Relaxed structures from a DFT study of the asymmetric 61.9° grain boundary (1 -5 5)/(-7 -1 1) (Σ17) in A15 Mo3Al

They can include metastable forms and reference structures, such as a clean host or a free molecule. Learned potentials proposed many of the starting structures, and made any amorphous part.

A form of the boundary (90 Al and 270 Mo atoms), relaxed in r2SCAN:
360
Lattice="6.9949 0 -0.0004 3.4975 24.9768 0.0055 0.085 -9.5841 31.47" pbc="T T T"
Al 1.749 12.488 0
Mo 6.097 17.484 0.029
Mo 7.006 1.229 0.134
Mo 7.84 19.94 0.332
Mo 7.012 3.683 0.398
Mo 2.632 9.923 0.375
Al 5.224 14.917 0.51
Mo 6.107 22.404 0.593
Mo 7.022 6.144 0.693
Mo 4.366 -0.113 0.877
Mo 4.373 12.352 0.867
Al 8.724 17.363 0.895
Mo 7.012 8.591 1.035
Mo 2.64 2.326 1.148
Al 5.22 19.82 1.183
Mo 4.4 4.778 1.403
Mo 2.603 14.787 1.37
Mo 6.985 11.023 1.497
Al 8.723 22.293 1.452
Al 1.744 -0.226 1.726
Mo 2.646 7.239 1.69
Mo 4.368 17.237 1.779
Al 5.277 2.215 2.005
Mo 7.004 13.454 1.989
Mo 4.382 9.684 2.091
Mo 9.585 19.711 2.058
Al 1.777 4.656 2.249
Mo 4.353 22.179 2.319
Mo 6.961 15.876 2.45
Mo 6.127 -0.343 2.597
Al 5.268 7.114 2.561
Mo 2.629 12.122 2.606
Mo 6.949 18.329 2.8
Mo 0.884 2.11 2.908
Al 1.76 9.552 2.965
Mo 6.967 20.826 3.033
Mo 6.188 4.553 3.109
Mo 4.355 14.565 3.144
Mo 6.982 23.31 3.318
Mo 7.91 6.975 3.401
Al 5.233 11.994 3.47
Mo 2.573 16.969 3.468
Mo 3.496 0.788 3.599
Mo 3.515 3.199 3.85
Mo 6.108 9.419 3.805
Mo 4.373 19.454 3.766
Al 8.752 14.402 4.022
Mo 9.585 21.965 4.038
Mo 3.528 5.63 4.082
Mo 0.911 -0.528 4.345
Mo 7.84 11.815 4.296
Mo 3.511 8.062 4.462
Al 5.239 16.871 4.518
Mo 6.08 1.897 4.645
Al 8.618 19.458 4.617
Mo 0.984 4.293 4.89
Mo 3.488 10.492 4.909
Mo 6.164 14.201 4.889
Al 5.328 21.873 4.871
Al 5.184 -0.645 5.143
Mo 6.195 6.762 5.124
Mo 7.849 16.67 5.287
Al 1.814 1.873 5.522
Mo 7.819 9.081 5.506
Mo 3.539 12.906 5.525
Al 5.303 4.288 5.557
Mo 6.085 19.357 5.646
Al 1.796 6.564 5.937
Mo 7.801 21.794 5.852
Mo 3.094 17.835 5.984
Mo 6.044 11.487 6.094
Mo 3.508 15.324 6.076
Mo 3.615 20.352 6.34
Mo 2.609 -0.642 6.378
Al 5.202 9.011 6.369
Mo 3.62 22.885 6.498
Mo 4.28 1.482 6.726
Mo 4.396 6.5 6.735
Al 8.698 11.313 6.714
Mo 8.06 13.911 6.72
Al 7.011 0.478 6.785
Mo 3.005 4.143 6.912
Mo 2.582 8.799 7.156
Mo 6.277 15.719 7.199
Mo 6.23 2.903 7.431
Mo 5.119 -1.248 7.716
Mo 7.541 4.925 7.654
Mo 5.281 13.287 7.701
Al 7.321 18.22 7.696
Mo 4.663 17.519 7.8
Mo 7.001 7.493 7.868
Mo 3.92 10.89 8.148
Mo 1.705 2.036 8.262
Mo 7.947 20.814 8.325
Mo 8.97 16.252 8.385
Mo 9.747 19.08 8.355
Al 2.503 6.46 8.451
Mo 2.62 -2.516 8.557
Mo 6.404 10.007 8.557
Al 3.516 21.637 8.721
Al 4.512 8.205 8.764
Mo 0.857 -0.788 9.01
Mo 5.125 5.43 8.997
Mo 2.76 13.508 8.998
Al 3.411 0.132 9.091
Mo 7.907 11.841 9.054
Mo 5.416 19.714 9.221
Mo 6.062 0.934 9.37
Al 7.136 14.382 9.394
Mo 4.469 15.182 9.531
Mo 4.327 2.683 9.616
Mo 1.88 8.933 9.663
Al 6.965 3.503 9.937
Mo 2.586 4.328 10.04
Mo 6.247 16.9 9.982
Mo 5.2 -1.836 10.095
Mo 5.335 12.383 10.223
Al 3.624 17.679 10.308
Mo 7.845 6.078 10.446
Mo 7.943 18.593 10.407
Mo 1.734 1.557 10.721
Al 3.519 6.909 10.763
Mo 6.175 7.802 10.759
Mo 9.672 20.3 10.835
Al 7.019 21.178 10.886
Mo 4.441 9.574 11.025
Mo 8.823 15.8 10.958
Mo 0.905 -2.935 11.152
Al 7.066 10.393 11.198
Mo 2.722 11.28 11.229
Mo 2.638 -1.228 11.41
Mo 5.253 4.975 11.448
Al 6.997 -0.378 11.612
Mo 7.958 12.979 11.654
Mo 5.331 19.235 11.73
Mo 4.362 0.479 11.774
Al 3.567 13.835 11.76
Mo 6.197 14.678 12.01
Mo 6.115 2.174 12.148
Mo 1.78 8.446 12.093
Al 3.501 3.033 12.291
Mo 4.456 16.376 12.427
Mo 5.269 -2.34 12.5
Mo 7.878 3.878 12.503
Al 7.065 17.238 12.599
Mo 5.318 11.894 12.692
Mo 9.677 18.101 12.802
Mo 2.634 5.586 12.873
Al 7.017 6.459 13.022
Mo 1.754 1.087 13.183
Mo 4.411 7.333 13.199
Mo 7.905 19.82 13.157
Mo 8.826 15.281 13.412
Al 3.547 20.673 13.365
Mo 2.661 -3.434 13.505
Mo 6.167 9.06 13.463
Al 3.548 9.93 13.589
Mo 7.934 10.782 13.767
Mo 0.9 -1.716 13.864
Mo 5.254 4.496 13.889
Al 3.511 -0.858 14.029
Mo 2.695 12.492 14.091
Mo 6.134 -0.009 14.219
Mo 5.306 18.711 14.163
Al 7.062 13.34 14.271
Mo 4.44 14.187 14.441
Mo 1.797 7.945 14.524
Mo 4.383 1.701 14.576
Al 7.01 2.549 14.765
Mo 6.184 15.893 14.829
Mo 5.277 -2.818 14.904
Mo 2.641 3.398 14.93
Al 3.553 16.748 15.016
Mo 5.308 11.389 15.145
Mo 7.92 17.61 15.194
Mo 7.892 5.116 15.272
Al 3.529 5.971 15.447
Mo 1.767 0.603 15.619
Mo 6.159 6.832 15.591
Mo 9.659 19.323 15.558
Al 3.539 -4.788 15.736
Mo 0.917 -3.923 15.914
Mo 4.417 8.568 15.881
Mo 8.808 14.797 15.853
Al 7.047 9.429 16.026
Mo 2.683 10.284 16.2
Mo 2.655 -2.21 16.278
Mo 5.267 4.011 16.328
Al 7.023 -1.349 16.456
Mo 7.935 12.002 16.542
Mo 4.392 -0.493 16.643
Mo 5.299 18.218 16.568
Al 3.566 12.851 16.707
Mo 8.779 7.455 16.948
Mo 6.192 13.699 16.896
Mo 6.136 1.213 17.031
Al 3.514 2.06 17.201
Mo 5.269 -3.311 17.309
Mo 4.442 15.409 17.254
Mo 7.881 2.908 17.382
Al 7.064 16.258 17.443
Mo 5.321 10.904 17.583
Mo 9.676 17.116 17.608
Mo 2.642 4.618 17.705
Al 7.028 5.47 17.883
Mo 4.409 6.34 18.009
Mo 7.915 18.834 17.967
Al 7.029 -5.273 18.107
Mo 1.75 0.118 18.06
Mo 2.67 -4.42 18.315
Mo 6.164 8.067 18.273
Mo 8.822 14.312 18.29
Al 3.558 8.94 18.45
Mo 7.942 9.814 18.599
Mo 0.898 -2.701 18.67
Mo 5.258 3.506 18.781
Al 3.511 -1.838 18.873
Mo 6.12 -0.976 19.046
Mo 2.698 11.522 18.969
Mo 5.307 17.739 18.972
Al 7.075 12.367 19.181
Mo 4.461 13.226 19.324
Mo 8.796 6.954 19.379
Mo 4.379 0.722 19.462
Mo 5.244 -3.835 19.742
Al 7.009 1.565 19.712
Mo 6.213 14.921 19.698
Mo 2.617 2.421 19.818
Al 3.578 15.777 19.86
Mo 5.322 10.425 20.024
Mo 7.938 16.628 20.063
Mo 7.854 4.12 20.243
Al 3.51 5.007 20.275
Mo 9.67 18.335 20.32
Mo 6.134 5.826 20.447
Mo 1.753 -0.4 20.514
Al 3.556 -5.778 20.586
Mo 0.903 -4.9 20.637
Mo 4.4 7.598 20.713
Al 7.057 8.49 20.709
Mo 8.842 13.843 20.752
Mo 2.73 9.322 21.026
Mo 2.632 -3.193 21.066
Al 6.952 -2.279 21.164
Mo 5.241 3.017 21.249
Mo 7.99 11.071 21.432
Mo 5.375 17.235 21.377
Mo 4.328 -1.5 21.49
Al 3.611 11.897 21.535
Mo 8.695 6.467 21.809
Mo 6.106 0.217 21.941
Mo 6.249 12.717 21.856
Al 3.439 1.018 22.079
Mo 4.514 14.465 22.102
Mo 5.159 -4.314 22.251
Mo 2.669 3.559 22.418
Al 7.164 15.268 22.381
Mo 7.816 1.892 22.474
Mo 5.45 9.97 22.475
Mo 9.718 16.187 22.462
Al 6.064 7.195 22.708
Al 7.06 -6.237 22.751
Mo 4.171 5.392 22.915
Mo 7.955 17.916 22.915
Al 8.072 8.94 23.021
Mo 2.628 -5.414 23.147
Mo 0.829 -3.68 23.118
Mo 1.605 -0.852 23.087
Mo 8.871 13.363 23.21
Mo 6.655 4.51 23.324
Mo 3.575 7.907 23.604
Mo 5.912 -2.119 23.672
Al 3.254 -2.821 23.776
Mo 5.295 2.113 23.771
Mo 3.035 10.475 23.818
Mo 5.457 16.648 23.756
Mo 4.346 12.497 24.041
Mo 4.298 -0.319 24.273
Mo 7.993 6.601 24.316
Mo 7.571 11.257 24.56
Mo 6.18 8.9 24.737
Mo 6.296 13.918 24.746
Al 3.565 14.922 24.687
Mo 2.516 1.488 24.752
Al 1.878 4.087 24.758
Mo 6.955 -7.485 24.974
Mo 6.961 -4.952 25.132
Al 5.373 6.389 25.103
Mo 7.966 16.042 25.094
Mo 7.068 0.076 25.396
Mo 4.531 3.913 25.378
Mo 7.482 -2.435 25.489
Al 8.78 8.836 25.535
Mo 2.775 -6.394 25.62
Mo 4.49 -3.957 25.826
Mo 7.036 2.494 25.947
Al 5.273 11.112 25.915
Mo 2.756 6.319 25.967
Al 8.762 13.527 25.95
Mo 2.727 -1.271 26.185
Mo 4.381 8.638 26.348
Al 5.392 16.045 26.329
Al 5.247 -6.473 26.601
Mo 4.412 1.199 26.583
Mo 7.087 4.908 26.564
Mo 9.591 11.107 26.582
Mo 4.495 13.503 26.827
Al 1.958 -4.058 26.855
Al 5.337 -1.471 26.955
Mo 7.065 7.337 27.01
Mo 9.665 15.928 27.127
Mo 2.736 3.584 27.176
Mo 0.991 -6.566 27.434
Al 1.824 0.998 27.45
Mo 7.048 9.77 27.39
Mo 7.061 12.2 27.623
Mo 6.202 -4.054 27.706
Mo 4.468 5.981 27.667
Mo 7.079 14.612 27.873
Mo 8.003 -1.569 28.004
Al 5.342 3.406 28.002
Mo 2.666 8.425 28.071
Mo 3.594 -7.91 28.154
Mo 6.221 0.835 28.328
Mo 3.609 -5.426 28.439
Mo 4.387 10.847 28.363
Al 8.816 5.848 28.507
Mo 9.691 13.29 28.565
Mo 3.626 -2.929 28.672
Mo 7.946 3.278 28.866
Al 5.308 8.286 28.911
Mo 4.448 15.743 28.875
Mo 3.615 -0.477 29.022
Mo 6.223 -6.779 29.153
Al 8.799 10.744 29.223
Mo 0.991 -4.311 29.414
Mo 6.193 5.716 29.381
Mo 3.572 1.946 29.483
Al 5.299 13.184 29.467
Mo 6.207 -1.837 29.693
Al 8.832 15.626 29.746
Mo 7.93 8.161 29.782
Al 1.853 -6.893 30.02
Mo 3.591 4.377 29.975
Mo 7.972 0.613 30.102
Mo 6.176 10.622 30.069
Al 5.356 -4.42 30.289
Mo 7.935 13.074 30.324
Mo 3.563 6.809 30.437
Al 1.851 -1.963 30.577
Mo 6.202 3.048 30.605
Mo 6.209 15.513 30.595
Mo 3.553 9.256 30.78
Mo 4.469 -7.004 30.88
Al 5.351 0.483 30.962
Mo 2.736 -4.54 31.14
Mo 7.943 5.477 31.098
Mo 3.563 11.717 31.074
Mo 3.569 14.171 31.338
Mo 4.478 -2.084 31.443

A form of the boundary (90 Al and 270 Mo atoms), relaxed in r2SCAN:
360
Lattice="6.9949 0 -0.0007 3.4975 24.9768 0.0035 0.1068 -9.631 31.4436" pbc="T T T"
Al 1.749 12.488 0
Mo 7.008 1.229 0.13
Mo 6.103 17.486 0.053
Mo 7.839 19.943 0.346
Mo 7.01 3.682 0.388
Mo 2.632 9.923 0.365
Al 5.223 14.918 0.516
Mo 6.109 22.405 0.601
Mo 7.02 6.14 0.678
Mo 4.365 -0.113 0.875
Mo 4.372 12.353 0.861
Al 8.72 17.367 0.904
Mo 7.013 8.587 1.021
Mo 2.64 2.325 1.14
Al 5.22 19.822 1.202
Mo 4.398 4.776 1.389
Mo 2.607 14.8 1.389
Mo 6.986 11.018 1.488
Al 8.724 22.29 1.46
Al 1.741 -0.224 1.725
Mo 2.645 7.236 1.677
Mo 4.352 17.241 1.791
Al 5.275 2.217 1.996
Mo 7.002 13.452 2.001
Mo 4.382 9.681 2.08
Mo 9.595 19.707 2.077
Al 1.776 4.656 2.234
Mo 4.352 22.187 2.323
Al 5.267 7.112 2.542
Mo 6.955 15.88 2.457
Mo 6.124 -0.34 2.595
Mo 2.627 12.117 2.603
Mo 6.939 18.325 2.824
Mo 0.882 2.112 2.898
Al 1.759 9.545 2.954
Mo 6.187 4.552 3.099
Mo 6.962 20.828 3.051
Mo 4.366 14.565 3.168
Mo 6.98 23.315 3.31
Mo 7.912 6.968 3.394
Al 5.234 11.974 3.458
Mo 2.566 16.982 3.491
Mo 3.496 0.79 3.594
Mo 3.513 3.2 3.838
Mo 6.109 9.409 3.794
Mo 4.384 19.488 3.809
Al 8.742 14.409 4.032
Mo 9.597 21.979 4.037
Mo 3.529 5.624 4.071
Mo 0.909 -0.526 4.34
Mo 7.845 11.808 4.29
Mo 3.511 8.054 4.451
Mo 6.083 1.894 4.635
Mo 5.239 16.864 4.599
Al 8.616 19.473 4.633
Mo 0.985 4.29 4.877
Mo 3.495 10.474 4.897
Mo 6.161 14.165 4.894
Al 5.341 21.901 4.892
Al 5.18 -0.634 5.133
Mo 6.194 6.755 5.111
Mo 7.776 16.693 5.334
Al 1.813 1.87 5.515
Mo 7.824 9.069 5.495
Mo 3.548 12.901 5.506
Al 5.302 4.281 5.551
Mo 6.108 19.391 5.696
Al 1.797 6.555 5.927
Mo 7.826 21.811 5.87
Mo 3.071 17.867 6.028
Mo 6.048 11.465 6.086
Mo 3.497 15.324 6.083
Mo 3.66 20.303 6.35
Mo 2.603 -0.656 6.367
Al 5.203 8.997 6.362
Mo 3.591 22.864 6.494
Mo 4.28 1.477 6.723
Mo 4.396 6.49 6.724
Al 8.708 11.3 6.702
Mo 8.078 13.892 6.724
Al 7.012 0.464 6.772
Mo 2.998 4.135 6.896
Mo 2.583 8.786 7.149
Mo 6.293 15.668 7.245
Mo 6.242 2.887 7.414
Mo 7.539 4.916 7.644
Mo 5.108 -1.241 7.703
Mo 5.285 13.249 7.705
Al 7.36 18.193 7.689
Mo 4.714 17.466 7.781
Mo 7.004 7.483 7.858
Mo 3.92 10.875 8.147
Mo 1.703 2.023 8.254
Mo 7.918 20.827 8.272
Al 2.507 6.444 8.44
Mo 9.001 16.232 8.407
Al 9.734 19.021 8.424
Mo 2.607 -2.548 8.524
Mo 6.408 9.994 8.549
Al 3.505 21.581 8.703
Al 4.516 8.189 8.755
Mo 0.843 -0.813 8.991
Mo 5.127 5.409 8.982
Mo 2.769 13.491 9.012
Al 3.399 0.109 9.084
Mo 7.935 11.809 9.053
Mo 5.418 19.641 9.167
Mo 6.058 0.912 9.36
Al 7.15 14.346 9.411
Mo 4.482 15.167 9.544
Mo 4.326 2.663 9.6
Mo 1.887 8.911 9.656
Al 6.964 3.482 9.922
Mo 2.587 4.308 10.026
Mo 6.26 16.874 9.97
Mo 5.2 -1.866 10.076
Mo 5.344 12.352 10.22
Al 3.637 17.666 10.284
Mo 7.846 6.057 10.432
Mo 7.953 18.575 10.385
Mo 1.735 1.536 10.707
Al 3.523 6.887 10.751
Mo 6.181 7.781 10.75
Mo 9.669 20.286 10.826
Al 7.007 21.15 10.845
Mo 4.448 9.551 11.017
Mo 8.851 15.771 10.968
Mo 0.91 -2.959 11.127
Al 7.075 10.37 11.191
Mo 2.733 11.255 11.231
Mo 2.64 -1.257 11.389
Mo 5.258 4.953 11.432
Al 6.999 -0.405 11.594
Mo 7.971 12.957 11.65
Mo 5.342 19.201 11.71
Mo 4.366 0.455 11.756
Al 3.582 13.804 11.764
Mo 6.207 14.652 12.015
Mo 6.12 2.149 12.131
Mo 1.788 8.424 12.084
Al 3.507 3.009 12.274
Mo 4.465 16.353 12.413
Mo 5.273 -2.37 12.478
Mo 7.883 3.854 12.486
Al 7.078 17.212 12.586
Mo 5.331 11.868 12.688
Mo 9.689 18.076 12.788
Mo 2.641 5.563 12.858
Al 7.025 6.435 13.008
Mo 7.92 19.795 13.126
Mo 1.76 1.06 13.166
Mo 4.419 7.309 13.186
Al 3.561 20.645 13.348
Mo 8.839 15.261 13.408
Mo 2.673 -3.463 13.481
Mo 6.177 9.036 13.453
Al 3.559 9.905 13.582
Mo 0.911 -1.745 13.843
Mo 7.945 10.759 13.76
Mo 5.261 4.473 13.871
Al 3.52 -0.888 14.009
Mo 2.707 12.468 14.088
Mo 5.315 18.687 14.145
Mo 6.141 -0.038 14.196
Al 7.075 13.315 14.269
Mo 4.452 14.166 14.437
Mo 1.806 7.92 14.512
Mo 4.39 1.673 14.557
Al 7.017 2.522 14.744
Mo 6.196 15.87 14.822
Mo 5.286 -2.848 14.885
Mo 2.649 3.373 14.909
Al 3.566 16.727 15.009
Mo 5.319 11.365 15.138
Mo 7.931 17.586 15.182
Mo 7.901 5.091 15.254
Al 3.538 5.946 15.431
Mo 9.67 19.298 15.546
Mo 1.776 0.577 15.597
Mo 6.169 6.807 15.576
Al 3.549 -4.813 15.723
Mo 8.82 14.774 15.849
Mo 0.926 -3.947 15.899
Mo 4.428 8.544 15.869
Al 7.058 9.404 16.015
Mo 2.695 10.26 16.191
Mo 2.665 -2.236 16.263
Mo 5.277 3.985 16.307
Al 7.03 -1.376 16.436
Mo 7.948 11.978 16.536
Mo 4.4 -0.519 16.623
Mo 5.311 18.198 16.56
Al 3.579 12.828 16.701
Mo 8.79 7.431 16.933
Mo 6.206 13.678 16.888
Mo 6.144 1.184 17.008
Al 3.521 2.035 17.176
Mo 4.456 15.388 17.249
Mo 5.281 -3.336 17.3
Mo 7.889 2.882 17.357
Al 7.076 16.238 17.436
Mo 5.335 10.878 17.574
Mo 9.685 17.096 17.602
Mo 2.651 4.592 17.685
Al 7.037 5.445 17.863
Mo 1.757 0.089 18.037
Mo 4.419 6.315 17.992
Mo 7.923 18.814 17.964
Al 7.035 -5.294 18.097
Mo 2.676 -4.444 18.319
Mo 6.177 8.042 18.259
Mo 8.837 14.291 18.279
Al 3.571 8.915 18.437
Mo 7.955 9.788 18.587
Mo 0.908 -2.726 18.657
Mo 5.265 3.482 18.757
Al 3.518 -1.862 18.859
Mo 6.131 -1.002 19.032
Mo 2.713 11.497 18.959
Mo 5.323 17.721 18.967
Al 7.09 12.342 19.171
Mo 4.476 13.201 19.314
Mo 4.389 0.698 19.43
Mo 8.808 6.926 19.361
Mo 5.255 -3.851 19.735
Al 7.015 1.546 19.681
Mo 6.23 14.896 19.689
Mo 2.625 2.394 19.795
Al 3.597 15.755 19.851
Mo 5.339 10.398 20.013
Mo 7.956 16.607 20.056
Mo 7.863 4.096 20.214
Al 3.521 4.981 20.254
Mo 9.686 18.31 20.318
Mo 6.148 5.8 20.428
Mo 1.745 -0.421 20.477
Al 3.589 -5.799 20.6
Mo 0.927 -4.935 20.619
Mo 4.416 7.569 20.695
Al 7.073 8.463 20.695
Mo 8.862 13.815 20.738
Mo 2.75 9.293 21.013
Mo 2.643 -3.225 21.06
Al 6.959 -2.315 21.161
Mo 5.252 2.998 21.226
Mo 8.009 11.042 21.419
Mo 5.396 17.217 21.369
Mo 4.336 -1.523 21.475
Al 3.632 11.869 21.523
Mo 8.709 6.44 21.789
Mo 6.27 12.687 21.845
Mo 6.114 0.184 21.901
Al 3.446 1.004 22.034
Mo 4.538 14.438 22.085
Mo 5.178 -4.29 22.278
Mo 7.827 1.86 22.433
Mo 2.661 3.541 22.392
Al 7.197 15.242 22.361
Mo 5.47 9.941 22.463
Mo 9.754 16.164 22.455
Al 7.091 -6.23 22.742
Al 6.08 7.162 22.69
Mo 4.188 5.356 22.896
Mo 7.989 17.898 22.922
Al 0.862 -3.671 23.021
Mo 1.596 -0.881 23.038
Al 8.089 8.906 23.005
Mo 2.678 -5.476 23.173
Mo 8.893 13.328 23.191
Mo 6.676 4.476 23.298
Mo 3.593 7.868 23.588
Mo 5.882 -2.115 23.664
Mo 5.311 2.101 23.74
Mo 5.488 16.592 23.742
Al 3.236 -2.842 23.756
Mo 3.057 10.434 23.801
Mo 4.354 12.464 24.031
Mo 4.303 -0.318 24.2
Mo 8.013 6.564 24.296
Mo 7.598 11.216 24.549
Mo 2.518 1.459 24.721
Al 1.888 4.051 24.743
Mo 6.2 8.86 24.721
Mo 6.316 13.873 24.722
Al 3.584 14.887 24.673
Mo 7.005 -7.513 24.951
Mo 6.936 -4.953 25.095
Al 5.393 6.353 25.083
Mo 7.993 16.007 25.078
Mo 7.525 -2.516 25.417
Mo 7.099 0.027 25.362
Mo 4.548 3.886 25.359
Al 8.799 8.796 25.518
Mo 2.77 -6.46 25.575
Mo 4.488 -4.04 25.749
Mo 7.049 2.449 25.939
Al 5.294 11.07 25.894
Al 8.783 13.481 25.93
Mo 2.772 6.281 25.95
Mo 2.82 -1.342 26.111
Mo 4.402 8.596 26.334
Al 5.416 15.985 26.312
Mo 7.101 4.876 26.548
Al 5.255 -6.55 26.553
Mo 4.435 1.186 26.551
Mo 9.611 11.061 26.569
Al 1.98 -4.122 26.812
Mo 5.357 -1.514 26.846
Mo 4.514 13.457 26.81
Mo 7.085 7.296 26.994
Mo 9.687 15.877 27.105
Mo 2.751 3.543 27.155
Mo 0.999 -6.628 27.408
Al 1.855 0.942 27.413
Mo 7.067 9.727 27.374
Mo 6.212 -4.137 27.636
Mo 7.083 12.151 27.607
Mo 4.487 5.942 27.651
Mo 7.101 14.561 27.851
Mo 8.03 -1.631 27.954
Al 5.362 3.376 27.988
Mo 3.616 -7.965 28.136
Mo 2.684 8.382 28.051
Mo 6.23 0.785 28.277
Mo 4.41 10.799 28.346
Mo 3.635 -5.477 28.394
Al 8.837 5.805 28.491
Mo 9.714 13.238 28.547
Mo 3.657 -2.974 28.621
Mo 7.969 3.233 28.842
Al 5.329 8.238 28.903
Mo 4.472 15.691 28.85
Mo 3.641 -0.53 28.988
Mo 6.245 -6.836 29.122
Al 8.82 10.694 29.211
Mo 1.002 -4.357 29.368
Mo 3.594 1.899 29.444
Mo 6.214 5.669 29.365
Al 5.321 13.134 29.449
Mo 6.244 -1.89 29.654
Al 8.855 15.574 29.72
Mo 7.951 8.115 29.768
Al 1.873 -6.939 29.985
Mo 3.61 4.332 29.957
Mo 7.989 0.55 30.056
Mo 6.198 10.574 30.056
Al 5.377 -4.471 30.244
Mo 7.956 13.026 30.305
Mo 3.583 6.764 30.424
Al 1.876 -2.017 30.541
Mo 6.224 2.997 30.584
Mo 6.232 15.463 30.57
Mo 4.487 -7.054 30.844
Mo 3.576 9.211 30.767
Al 5.373 0.433 30.929
Mo 2.757 -4.592 31.099
Mo 7.965 5.427 31.08
Mo 3.586 11.669 31.057
Mo 3.588 14.122 31.315
Mo 4.493 -2.135 31.392
